Relaxed surfaces of BiPdPr4Te3 (R3m)

Miller indices refer to the conventional cell with roughly a = 9.2 Å, c = 11.3 Å. A slab's termination, or an adsorbate's site, needn't be the most stable one. Unless it was free, the lattice is the bulk crystal's, which may come from another functional.

A (10-11) slab (2 Bi, 2 Pd, 8 Pr and 6 Te atoms), relaxed in r2SCAN+rVV10 with the first 8 atoms held:
18
Lattice="6.5295 0 0 -0.0093 6.5295 0 0 0 25.5133" pbc="T T F"
Te 6.513 3.241 11.118
Te 3.232 6.517 11.118
Pr 3.321 3.326 11.204
Pr 6.423 6.432 11.161
Pr 6.423 3.279 14.309
Pr 3.269 6.427 14.309
Te 3.232 3.236 14.395
Bi 6.479 6.488 14.371
Bi 0.04 0.04 7.611
Te 3.225 3.229 7.774
Pr 6.406 3.358 7.982
Pr 3.349 6.41 7.982
Pd 1.616 1.618 9.497
Pd 1.611 1.613 16.043
Pr 3.384 3.389 17.479
Pr 6.371 6.38 17.512
Te 3.201 0.032 17.824
Te 0.027 3.201 17.824
